Relaxed structures from a DFT study of these cases:
- an O vacancy near the interface of amorphous HfO2 on amorphous InGaZn4O7
- an O vacancy with added H near the interface of amorphous HfO2 on amorphous InGaZn4O7

They can include metastable forms and reference structures, such as a clean host or a free molecule. Learned potentials proposed many of the starting structures, and made any amorphous part.

A periodic cell (Ga11HHf40In11O156Zn44, charge +1), relaxed in HSE06:
263
Lattice="11 0 0 0 11 0 0 0 26.5684" pbc="T T T"
O 4.42 8.629 0.065
O 10.962 7.127 0.548
O 2.972 6.482 0.61
In 1.48 2.543 0.845
O 6.795 8.982 0.879
O 9.723 9.507 0.891
Zn 0.15 10.816 1.034
Zn 7.341 7.109 1.091
O 6.17 5.551 1.308
Zn 2.865 8.395 1.328
Zn 5.896 1.812 1.425
O 1.883 10 1.378
O 1.315 4.503 1.458
O 5.175 10.991 1.491
In 7.99 10.525 1.552
Zn 4.402 5.998 1.925
O 10.862 1.601 2.012
Zn 3.327 0.082 2.125
Zn 10.163 7.914 2.186
O 7.803 1.44 2.277
Zn 5.554 9.183 2.442
O 2.615 1.872 2.471
O 5.368 3.244 2.595
O 8.876 4.116 2.687
Zn 6.898 4.368 2.698
Ga 9.291 2.358 2.757
O 8.42 7.23 2.782
O 4.251 7.837 2.772
Zn 1.463 5.177 3.222
O 3.443 5.463 3.616
O 7.05 9.953 3.564
Zn 0.972 1.839 3.715
In 3.713 3.217 3.742
O 0.089 6.479 3.678
O 10.263 9.141 3.933
O 3.965 10.553 3.978
In 9.02 5.683 4.125
Zn 5.757 0.202 4.389
O 1.71 3.527 4.436
Zn 8.19 8.628 4.395
O 9.932 1.851 4.493
Ga 3.702 7.148 4.45
O 7.061 4.852 4.627
O 2.192 8.315 4.598
Zn 10.108 10.915 4.716
Ga 0.399 7.914 4.792
O 4.977 2.057 5.045
O 1.257 0.291 5.09
Ga 2.718 10.023 5.152
Zn 6.321 3.348 5.493
O 8.239 7.165 5.674
O 5.034 7.394 5.666
Zn 0.97 4.611 5.941
O 9.98 4.91 5.865
Zn 9.509 3.015 6.09
Zn 6.486 6.126 6.064
O 8.896 10.418 6.139
O 5.994 10.839 6.381
O 2.211 5.965 6.478
O 0.023 7.891 6.58
Ga 1.151 1.302 6.66
Zn 4.63 1.271 6.772
O 7.723 2.39 6.763
Zn 5.327 8.975 6.757
O 0.384 2.92 6.945
O 5.338 4.502 6.915
O 3.318 9.563 6.853
Ga 7.659 0.479 6.956
In 9.432 6.515 7.318
O 2.814 1.14 7.427
Zn 10.146 9.515 7.369
Zn 3.662 5.23 7.501
O 0.151 0.194 7.745
Zn 1.827 7.468 7.688
O 7.635 5.452 8.003
O 6.324 8.3 8.347
In 6.566 3.596 8.421
Ga 2.619 10.395 8.433
O 5.209 1.981 8.527
Zn 0.605 3.839 8.729
O 10.686 5.556 8.738
O 7.669 0.205 8.771
O 9.384 8.346 8.774
O 3.486 6.832 8.919
O 1.462 8.992 8.874
O 2.569 4.067 8.96
Zn 3.281 2.274 9.205
Ga 0.216 0.861 9.465
Zn 4.62 8.313 9.454
O 4.179 10.21 9.537
Zn 5.744 0.446 9.558
In 6.726 6.376 9.594
O 2.017 0.682 9.834
O 10.668 2.531 9.836
In 7.691 9.272 9.794
O 5.332 4.82 10.062
In 10.921 8.908 10.334
O 7.338 3.055 10.424
O 10.075 10.843 10.432
Zn 8.222 1.293 10.475
In 3.278 5.428 10.461
Ga 10.27 5.88 10.471
O 6.066 7.882 10.831
O 8.42 6.064 10.88
O 3.983 2.014 11.092
O 0.501 7.085 11.118
O 6.848 10.931 11.121
Zn 5.527 3.275 11.353
O 8.896 8.819 11.498
In 3.313 10.903 11.465
Zn 8.411 4.212 11.628
O 10.413 4.501 11.712
Zn 10.717 2.562 11.795
O 1.567 9.765 11.935
O 2.255 4.563 12.12
O 3.705 6.721 12.158
Zn 2.1 7.926 12.192
Zn 2.65 2.675 12.324
Zn 9.298 10.57 12.275
O 9.014 1.572 12.379
O 4.503 9.471 12.377
Zn 8.308 7.313 12.541
Ga 5.162 7.795 12.501
Zn 6.108 10.592 12.87
O 1.028 1.746 12.955
Zn 0.504 5.467 13.083
O 5.192 3.899 13.213
O 4.525 0.747 13.441
O 6.537 7.003 13.442
O 8.197 4.123 13.564
Zn 3.487 5.113 13.591
Zn 1.004 10.772 13.683
O 1.399 7.134 13.804
O 9.579 6.636 13.877
O 10.168 9.953 13.89
Ga 8.342 2.326 13.991
Zn 6.497 5.059 14.021
H 6.805 1.817 14.132
O 2.967 2.924 14.341
O 7.12 9.681 14.264
Zn 10.738 8.11 14.363
O 10.925 4.242 14.625
Hf 4.805 2.309 14.765
O 4.525 8.241 14.776
Zn 4.135 10.258 14.766
O 2.236 9.733 14.881
Hf 1.076 2.621 14.99
O 9.447 1.597 15.256
Hf 9.287 5.246 15.359
O 3.102 5.719 15.407
Hf 2.594 7.706 15.438
Hf 8.739 10.334 15.395
Hf 6.501 7.863 15.537
O 0.992 0.794 15.576
O 7.286 5.914 15.629
O 4.76 0.802 16.128
O 5.119 3.854 16.055
O 8.472 8.376 16.076
O 8.188 3.754 16.237
O 0.665 7.995 16.177
O 7.532 0.551 16.481
O 1.849 3.295 16.743
O 10.236 10.012 16.656
Hf 1.317 10.268 16.884
O 5.413 6.639 17.015
O 5.898 9.171 16.998
O 9.83 6.049 17.109
Hf 3.375 4.657 17.157
O 2.925 8.813 17.191
Hf 8.736 2.083 17.303
Hf 6.626 4.769 17.41
Hf 10.108 8.048 17.49
Hf 5.886 0.135 17.694
O 1.962 0.707 18.067
O 10.272 3.536 18.071
Hf 4.506 7.992 18.186
O 10.212 1.055 18.302
O 2.971 6.281 18.275
O 7.278 2.975 18.386
Hf 0.936 2.317 18.502
O 4.899 4.322 18.501
O 0.343 9.398 18.67
O 7.72 5.891 18.755
O 7.594 0.437 18.938
O 8.743 8.721 18.898
O 4.783 9.928 18.978
O 2.354 3.847 19.134
O 5.126 1.529 19.216
Hf 9.599 5.14 19.194
O 0.271 6.84 19.279
Hf 9.402 10.638 19.584
O 5.645 7.456 19.826
Hf 4.21 3.26 20.086
Hf 1.851 5.707 20.064
Hf 7.684 7.699 20.274
Hf 7.25 2.055 20.367
O 8.695 3.688 20.418
Hf 1.107 8.82 20.399
O 0.692 2.025 20.504
Hf 4.391 0.012 20.569
O 2.767 7.585 20.603
O 2.432 10.341 20.592
O 10.995 4.691 20.716
O 9.034 1.171 20.846
O 9.022 6.437 20.928
O 5.906 3.471 21.102
O 10.913 10.383 21.061
O 3.368 1.701 21.189
O 3.54 4.978 21.178
O 8.387 9.55 21.269
O 6.213 0.529 21.398
Hf 10.089 2.774 21.555
Hf 4.715 7.428 21.67
Hf 1.615 0.752 21.865
O 4.747 9.48 21.891
O 6.745 8.007 22.134
O 10.985 8.014 22.055
O 1.411 5.963 22.305
Hf 10.229 5.923 22.473
O 7.804 2.545 22.648
O 5.743 5.924 22.625
Hf 6.646 10.053 22.692
O 10.862 1.181 22.939
O 1.714 3.236 22.934
Hf 9.926 9.893 22.86
Hf 6.539 4.109 22.977
O 1.627 9.748 23.026
Hf 2.926 4.669 23.12
O 10.303 3.975 23.188
O 3.578 7.338 23.349
O 8.278 5.514 23.422
Hf 1.549 7.726 23.469
O 8.314 10.911 23.546
O 4.616 3.515 23.625
O 2.382 1.005 23.8
O 8.865 8.293 23.776
Hf 7.137 7.109 24.087
O 5.744 0.624 24.216
Hf 0.539 2.48 24.5
O 10.964 6.742 24.471
O 6.1 8.922 24.468
Hf 7.757 1.529 24.627
O 2.454 5.707 24.818
O 10.791 9.702 24.761
Hf 4.074 1.91 24.852
Zn 9.146 4.16 24.887
O 7.194 3.6 24.954
Hf 1.86 10.448 25.031
O 9.546 2.125 25.085
O 5.625 6.134 25.231
O 2.149 8.42 25.289
Hf 3.93 7.164 25.431
O 2.405 2.94 25.582
Hf 9.865 8.12 25.648
O 10.994 4.128 25.73
O 3.691 0.053 25.752
O 8.207 7.02 25.899
O 0.825 0.919 26.044
Hf 5.585 10.207 26.026
Zn 5.927 4.418 26.249
O 7.307 0.397 26.286
O 5.126 2.624 26.37
Hf 1.103 5.66 26.385

A periodic cell (Ga11HHf40In11O156Zn44, charge +1), relaxed in HSE06:
263
Lattice="11 0 0 0 11 0 0 0 26.5684" pbc="T T T"
O 4.428 8.649 0.026
O 2.985 6.487 0.579
O 10.972 7.152 0.566
In 1.469 2.591 0.836
O 6.788 8.991 0.877
O 9.71 9.524 0.921
Zn 0.109 10.858 1.016
Zn 7.332 7.122 1.093
O 1.886 10.04 1.209
O 6.159 5.569 1.324
Zn 2.856 8.412 1.268
Zn 5.893 1.831 1.433
O 5.185 0.006 1.487
O 1.318 4.543 1.451
In 7.968 10.536 1.569
Zn 4.378 5.999 1.915
Zn 3.317 0.105 2.048
O 10.84 1.628 2.009
Zn 10.141 7.919 2.197
O 7.779 1.45 2.298
O 2.596 1.882 2.449
Zn 5.532 9.193 2.426
O 5.351 3.253 2.615
O 8.852 4.127 2.693
Zn 6.875 4.381 2.711
O 4.215 7.854 2.738
Ga 9.268 2.371 2.765
O 8.398 7.238 2.794
Zn 1.439 5.187 3.224
O 3.42 5.473 3.611
O 7.018 9.952 3.571
Zn 0.952 1.839 3.697
In 3.685 3.22 3.74
O 0.057 6.468 3.694
O 10.244 9.136 3.943
O 3.922 10.558 3.92
In 8.989 5.687 4.137
Zn 5.71 0.203 4.376
O 1.681 3.525 4.428
Ga 3.686 7.166 4.418
Zn 8.156 8.63 4.409
O 9.902 1.85 4.497
O 7.034 4.847 4.644
O 2.161 8.31 4.573
Zn 10.074 10.914 4.709
Ga 0.373 7.902 4.802
O 4.937 2.05 5.047
O 1.226 0.292 5.062
Ga 2.688 10.026 5.106
Zn 6.285 3.34 5.497
O 5.007 7.394 5.646
O 8.2 7.162 5.688
Zn 0.916 4.59 5.935
O 9.931 4.897 5.875
Zn 9.461 3.003 6.094
Zn 6.446 6.119 6.075
O 8.853 10.405 6.124
O 5.952 10.833 6.373
O 2.151 5.926 6.505
Ga 1.115 1.298 6.634
O 10.984 7.87 6.585
Zn 5.3 8.968 6.747
Zn 4.596 1.267 6.776
O 7.679 2.376 6.771
O 3.295 9.568 6.799
Ga 7.618 0.466 6.949
O 0.339 2.903 6.946
O 5.304 4.485 6.925
In 9.384 6.495 7.329
Zn 10.096 9.493 7.348
O 2.775 1.131 7.403
Zn 3.619 5.197 7.498
O 0.124 0.166 7.713
Zn 1.752 7.405 7.722
O 7.592 5.438 8.033
O 6.29 8.274 8.343
In 6.527 3.579 8.439
Ga 2.569 10.37 8.359
O 5.159 1.965 8.55
Zn 0.575 3.824 8.731
O 10.659 5.545 8.739
O 7.631 0.183 8.762
O 9.347 8.335 8.767
O 3.446 6.786 8.914
O 1.436 8.969 8.864
O 2.54 4.024 8.979
Zn 3.246 2.239 9.233
Ga 0.159 0.846 9.428
Zn 4.581 8.265 9.424
O 4.141 10.171 9.472
Zn 5.718 0.419 9.551
In 6.687 6.353 9.636
O 1.966 0.659 9.781
O 10.626 2.512 9.828
In 7.654 9.252 9.79
O 5.308 4.771 10.079
In 10.876 8.893 10.32
O 7.313 3.018 10.443
O 10.033 10.84 10.426
Zn 8.211 1.265 10.497
In 3.263 5.39 10.468
Ga 10.236 5.854 10.476
O 5.998 7.884 10.841
O 8.391 6.044 10.893
O 0.466 7.069 11.096
O 6.825 10.908 11.108
O 3.954 1.886 11.159
In 3.221 10.81 11.327
Zn 5.505 3.216 11.381
O 8.87 8.81 11.491
Zn 8.382 4.189 11.649
O 10.397 4.472 11.705
Zn 10.69 2.528 11.79
O 1.51 9.72 11.91
O 2.262 4.503 12.121
O 3.663 6.717 12.126
Zn 2.036 7.872 12.176
Zn 9.286 10.546 12.299
O 9.001 1.541 12.432
Zn 2.644 2.611 12.395
O 4.457 9.514 12.394
Ga 5.108 7.783 12.539
Zn 8.281 7.312 12.553
Zn 6.188 10.605 12.885
O 0.984 1.711 12.969
Zn 0.539 5.401 13.069
O 5.167 3.882 13.205
O 6.519 6.968 13.421
O 8.198 4.134 13.577
Zn 3.48 5.055 13.598
O 4.767 0.695 13.691
Zn 0.979 10.747 13.697
O 1.391 7.073 13.798
O 9.546 6.66 13.886
O 10.159 9.919 13.913
Ga 8.408 2.349 14.075
Zn 6.466 5.026 14.064
O 7.174 9.604 14.238
H 6.898 1.851 14.275
O 2.929 2.847 14.381
Zn 10.762 8.07 14.373
Zn 4.03 10.057 14.399
O 10.954 4.283 14.613
O 4.511 8.115 14.674
O 2.204 9.613 14.819
Hf 4.798 2.339 14.854
Hf 0.966 2.561 15.02
O 9.684 1.813 15.307
Hf 9.285 5.24 15.331
O 3.065 5.655 15.4
Hf 8.762 10.216 15.447
Hf 2.572 7.619 15.459
Hf 6.502 7.853 15.507
O 1.083 0.706 15.564
O 7.297 5.932 15.626
O 5.159 4.018 16.009
O 8.456 8.347 16.142
O 8.171 3.76 16.242
O 0.673 7.899 16.194
O 7.649 0.565 16.443
O 4.832 1.177 16.429
O 1.803 3.26 16.748
O 10.298 9.942 16.676
O 5.863 9.258 16.906
Hf 1.364 10.23 16.906
O 5.455 6.717 17.02
O 9.796 6.008 17.1
Hf 3.354 4.627 17.161
O 2.954 8.809 17.157
Hf 8.789 2.118 17.342
Hf 6.64 4.803 17.403
Hf 10.163 7.978 17.551
Hf 5.957 0.206 17.697
O 1.994 0.67 18.092
O 10.283 3.511 18.127
O 2.943 6.273 18.23
Hf 4.561 8.086 18.154
O 10.272 1.022 18.294
O 7.345 3.059 18.426
Hf 0.974 2.29 18.507
O 4.91 4.333 18.48
O 0.442 9.324 18.701
O 7.733 5.962 18.786
O 7.666 0.532 18.918
O 8.783 8.757 18.913
O 4.842 9.997 18.976
O 2.381 3.845 19.122
Hf 9.607 5.143 19.202
O 0.204 6.735 19.186
O 5.225 1.584 19.299
Hf 9.426 10.668 19.613
O 5.648 7.5 19.815
Hf 1.851 5.72 20.026
Hf 4.249 3.293 20.091
Hf 7.707 7.69 20.245
Hf 7.279 2.116 20.404
O 0.743 2.038 20.512
O 8.715 3.735 20.497
Hf 1.185 8.914 20.47
Hf 4.464 0.064 20.597
O 2.768 7.59 20.593
O 0.026 4.698 20.727
O 2.498 10.398 20.66
O 9.072 1.223 20.856
O 9.054 6.46 20.939
O 5.931 3.546 21.115
O 10.945 10.439 21.075
O 3.427 1.744 21.222
O 3.523 4.984 21.181
O 8.425 9.586 21.287
O 6.283 0.546 21.421
Hf 10.155 2.808 21.556
Hf 4.739 7.455 21.667
Hf 1.665 0.821 21.917
O 4.813 9.501 21.881
O 0.016 8.035 22.056
O 6.79 7.997 22.114
O 1.416 5.972 22.315
Hf 10.24 5.943 22.48
O 5.73 5.958 22.643
O 7.76 2.554 22.68
Hf 6.731 10.037 22.666
O 1.689 3.181 22.887
Hf 9.987 9.932 22.89
O 10.874 1.196 22.961
Hf 6.535 4.143 23.006
Hf 2.89 4.636 23.102
O 1.589 9.77 23.06
O 10.312 3.998 23.206
O 3.598 7.434 23.349
O 8.283 5.532 23.432
Hf 1.565 7.732 23.483
O 4.604 3.539 23.631
O 8.351 10.933 23.564
O 2.408 1.001 23.849
O 8.896 8.319 23.785
Hf 7.163 7.135 24.093
O 5.747 0.67 24.251
Hf 0.519 2.498 24.52
O 10.972 6.762 24.489
O 6.148 8.955 24.453
Hf 7.755 1.549 24.626
O 2.46 5.739 24.774
O 10.789 9.751 24.821
Hf 4.085 1.933 24.872
Zn 9.142 4.188 24.904
O 7.195 3.624 24.982
O 9.543 2.156 25.105
Hf 1.87 10.457 25.105
O 5.653 6.156 25.237
O 2.135 8.416 25.313
Hf 3.952 7.173 25.405
O 2.395 2.995 25.559
O 10.991 4.16 25.742
Hf 9.874 8.147 25.667
O 3.708 0.089 25.791
O 8.219 7.042 25.912
Hf 5.604 10.233 26.01
O 0.82 0.971 26.056
O 7.319 0.415 26.297
Zn 5.931 4.441 26.267
O 5.106 2.666 26.402
Hf 1.111 5.698 26.364

A periodic cell (Ga11Hf40In11O157Zn44), relaxed in r2SCAN:
263
Lattice="11 0 0 0 11 0 0 0 26.5684" pbc="T T T"
O 4.359 8.603 0.132
O 10.913 7.097 0.539
O 2.922 6.458 0.677
O 9.688 9.467 0.843
In 1.436 2.498 0.856
O 6.728 8.927 0.916
Zn 0.109 10.77 1.045
Zn 7.306 7.075 1.105
O 6.146 5.513 1.32
O 1.849 9.953 1.34
Zn 5.901 1.759 1.417
O 1.276 4.456 1.473
Zn 2.829 8.343 1.46
O 5.172 10.955 1.481
In 7.962 10.452 1.598
O 10.83 1.529 2.006
Zn 4.401 5.978 1.992
Zn 3.314 0.04 2.054
Zn 10.155 7.902 2.17
O 7.757 1.385 2.327
O 2.592 1.8 2.458
Zn 5.484 9.117 2.533
O 5.357 3.178 2.57
O 8.885 4.062 2.577
Zn 6.896 4.277 2.667
Ga 9.271 2.299 2.765
O 8.413 7.209 2.753
O 4.169 7.768 2.874
Zn 1.469 5.146 3.213
O 3.442 5.364 3.615
O 0.118 6.499 3.595
O 7.054 9.888 3.558
Zn 0.955 1.764 3.72
In 3.713 3.138 3.749
O 10.251 9.151 3.87
O 4.029 10.531 3.876
In 9.038 5.628 4.026
Zn 5.827 0.247 4.316
O 1.685 3.464 4.377
Zn 8.216 8.627 4.447
O 9.938 1.8 4.496
O 7.108 4.724 4.582
Ga 3.536 7.002 4.61
Ga 0.389 7.933 4.737
O 2.174 8.371 4.657
Zn 10.134 10.877 4.77
O 4.974 1.989 5.078
Ga 2.786 10.064 5.091
O 1.293 0.298 5.166
Zn 6.351 3.255 5.541
O 8.192 7.09 5.623
O 4.989 7.329 5.683
Zn 1.056 4.607 5.833
O 10.05 4.878 5.751
Zn 6.472 6.088 5.891
Zn 9.575 2.994 6.084
O 2.367 6.007 6.2
O 9.005 10.219 6.2
O 6.177 10.756 6.262
O 10.969 7.797 6.505
Zn 5.494 8.937 6.615
Zn 4.612 0.978 6.721
Ga 1.142 1.343 6.73
O 3.636 9.921 6.744
O 7.855 2.281 6.755
O 0.448 3.015 6.923
O 5.556 4.571 6.936
Ga 7.786 0.374 6.953
In 9.464 6.402 7.194
Zn 3.823 5.313 7.347
Zn 10.395 9.461 7.458
O 2.771 1.209 7.61
Zn 1.641 7.173 7.731
O 10.936 0.403 7.795
O 7.974 5.284 8.192
O 6.42 8.122 8.216
O 5.372 1.903 8.322
In 6.8 3.483 8.406
Ga 2.714 10.398 8.374
O 1.475 9.003 8.458
Zn 0.809 4.08 8.596
O 0.068 5.895 8.638
O 2.772 4.157 8.713
O 7.625 0.016 8.795
O 3.447 6.783 8.794
Zn 3.574 2.458 9.006
O 9.69 8.344 9.022
Zn 4.627 8.233 9.214
Zn 5.724 0.404 9.502
Ga 0.207 1.086 9.497
O 4.214 10.121 9.527
In 6.72 6.229 9.569
In 7.798 9.042 9.585
O 1.776 0.198 9.931
O 0.116 2.815 9.853
O 5.503 4.573 10.148
Ga 10.266 6.44 10.257
In 0.452 9.37 10.285
Zn 8.27 1.155 10.361
O 7.732 3.012 10.364
In 3.518 5.339 10.368
O 9.992 0.115 10.55
O 5.813 7.74 10.704
O 4.029 1.885 10.806
O 8.437 6.337 10.859
O 0.36 7.549 11.222
O 6.528 0.711 11.269
Zn 5.902 2.676 11.398
Zn 8.627 4.353 11.467
O 10.501 4.972 11.495
In 3.472 10.849 11.479
Zn 0.558 3.356 11.622
O 8.092 9.187 11.655
O 2.33 4.298 11.832
O 3.575 6.658 12.13
O 1.747 9.738 12.093
Zn 3.12 2.602 12.344
Zn 2.007 7.839 12.306
Zn 9.439 10.477 12.291
Ga 5.089 7.704 12.416
Zn 8.158 7.434 12.564
O 4.754 9.525 12.618
Zn 6.641 10.348 12.638
O 10.959 2.294 13.104
Zn 10.973 5.688 13.196
O 5.464 3.226 13.293
O 3.549 0.883 13.35
O 8.353 3.948 13.41
O 6.402 6.808 13.355
O 8.426 0.678 13.51
Zn 2.777 5.261 13.53
Ga 9.171 2.328 13.804
O 10.3 9.773 13.832
Zn 1.18 10.596 13.778
Zn 6.543 4.782 13.85
O 9.411 6.734 13.931
O 1.409 6.916 13.889
O 2.672 3.147 14.266
O 7.072 9.406 14.291
Zn 10.814 8.05 14.46
Zn 4.159 10.048 14.563
Hf 4.459 2.252 14.77
O 10.896 4.544 14.819
Hf 0.822 2.683 15.041
O 4.451 8.047 14.979
O 2.263 9.488 15.013
Hf 8.682 10.304 15.217
O 1.145 0.757 15.342
O 3.106 5.561 15.37
Hf 9.191 5.336 15.532
O 7.137 5.773 15.49
Hf 6.449 7.758 15.469
O 5.061 0.546 15.636
O 9.816 2.075 15.555
Hf 2.585 7.494 15.798
O 8.454 8.331 16.085
O 4.924 3.647 16.153
O 0.621 7.84 16.261
O 7.632 0.615 16.36
O 8.144 3.844 16.379
O 10.268 10.049 16.471
O 1.657 3.287 16.833
Hf 1.43 10.314 16.817
O 5.918 9.21 16.952
O 3.156 0.723 17.124
Hf 3.266 4.579 17.123
O 5.612 6.672 17.125
Hf 8.708 2.099 17.325
O 9.684 6.127 17.292
Hf 6.531 4.787 17.446
Hf 10.008 8.179 17.433
O 2.874 8.922 17.394
Hf 5.826 0.163 17.536
O 3.018 6.478 17.733
O 2.051 0.834 18.123
Hf 4.582 8.079 18.137
O 10.185 3.619 18.243
O 10.251 1.078 18.3
O 7.2 2.988 18.421
O 4.778 4.409 18.545
Hf 0.789 2.479 18.592
O 0.252 9.498 18.632
O 7.562 0.454 18.828
O 7.576 5.861 18.877
O 8.678 8.737 18.915
O 4.886 9.983 18.968
O 5.088 1.589 19.219
O 2.241 3.982 19.208
Hf 9.451 5.213 19.31
O 0.335 6.897 19.418
Hf 9.362 10.651 19.566
O 5.556 7.488 19.847
Hf 4.158 3.298 20.116
Hf 7.158 2.05 20.313
Hf 1.677 5.665 20.341
Hf 7.594 7.744 20.302
Hf 1.05 8.787 20.33
Hf 4.341 0.029 20.53
O 8.565 3.725 20.502
O 2.38 10.342 20.528
O 0.601 2.068 20.567
O 2.696 7.531 20.662
O 8.957 1.185 20.799
O 10.858 4.724 20.846
O 8.951 6.512 20.99
O 5.847 3.45 21.143
O 10.862 10.364 21.059
O 3.288 1.714 21.17
O 3.516 5.003 21.264
O 8.315 9.571 21.268
O 6.152 0.54 21.393
Hf 9.947 2.778 21.643
Hf 4.638 7.401 21.686
Hf 1.558 0.728 21.861
O 4.66 9.483 21.878
O 10.966 8.007 22.057
O 6.665 8.025 22.162
O 1.357 5.914 22.41
O 5.723 5.901 22.636
Hf 10.107 5.967 22.607
O 7.823 2.52 22.698
Hf 6.536 10.078 22.716
Hf 9.856 9.843 22.836
O 10.802 1.165 22.949
O 1.694 3.245 22.967
Hf 6.535 4.08 23.002
O 1.654 9.741 23.022
Hf 2.939 4.642 23.215
O 10.248 3.971 23.274
O 3.542 7.289 23.391
O 8.21 5.474 23.453
Hf 1.525 7.74 23.469
O 8.258 10.847 23.58
O 4.618 3.476 23.658
O 8.865 8.166 23.714
O 2.328 0.994 23.802
Hf 7.054 7.088 24.088
O 5.711 0.58 24.206
Hf 0.52 2.448 24.509
O 10.943 6.712 24.496
O 6.046 8.89 24.499
Hf 7.735 1.479 24.676
O 10.754 9.649 24.715
Hf 4.045 1.867 24.863
O 2.445 5.648 24.901
O 7.181 3.568 25.003
Zn 9.119 4.09 24.984
Hf 1.827 10.418 25.043
O 9.524 2.057 25.126
O 5.567 6.094 25.248
O 2.107 8.389 25.3
Hf 3.875 7.136 25.5
O 2.39 2.901 25.592
Hf 9.821 8.09 25.651
O 3.657 0.013 25.759
O 10.968 4.073 25.777
O 8.145 7.018 25.893
O 0.787 0.877 26.042
Hf 5.547 10.154 26.077
O 7.282 0.345 26.314
Zn 5.887 4.381 26.28
O 5.116 2.57 26.366
Hf 1.07 5.627 26.428
